Relaxed point defects in MgSn2Se5 (P2/c)

Each is one defect in a periodic cell, named by the atoms that it adds and removes. Nearby atoms may have rearranged, and its site needn't be the most stable one. Unless it was free, the lattice is the bulk crystal's, which may come from another functional.

One interstitial Ag atom (AgMg4Se20Sn8), relaxed in r2SCAN+rVV10 with the lattice free:
33
Lattice="-2.1391 0.0001 6.3061 4.5979 0.0001 6.314 -4.2784 19.364 12.612" pbc="T T T"
Mg -0.513 0.877 1.558
Mg 1.786 0.839 4.715
Sn -1.583 2.943 4.711
Sn -1.583 6.857 4.711
Se -0.405 0.9 6.216
Se -0.436 4.833 6.292
Ag 0.716 2.856 7.868
Sn -2.652 4.911 7.864
Sn -2.652 8.716 7.864
Se -1.568 2.83 9.431
Se 1.869 4.833 9.445
Se -1.504 6.78 9.436
Se -1.512 10.617 9.433
Se 1.838 0.9 9.521
Sn -3.722 10.627 11.017
Sn -3.722 14.387 11.017
Se 0.861 2.83 12.611
Se 0.797 6.78 12.607
Se -2.573 8.708 12.591
Se 0.805 10.617 12.609
Se -2.572 12.526 12.599
Se -2.656 16.424 12.605
Sn -4.791 12.529 14.17
Sn -4.791 16.342 14.17
Se -0.274 12.526 15.75
Se -0.19 16.424 15.744
Se -3.621 18.372 15.674
Se -0.273 8.708 15.758
Se -3.668 14.454 15.764
Mg -5.861 18.294 17.323
Se -1.317 14.455 18.89
Se -1.364 18.372 18.98
Mg -3.562 18.282 20.48
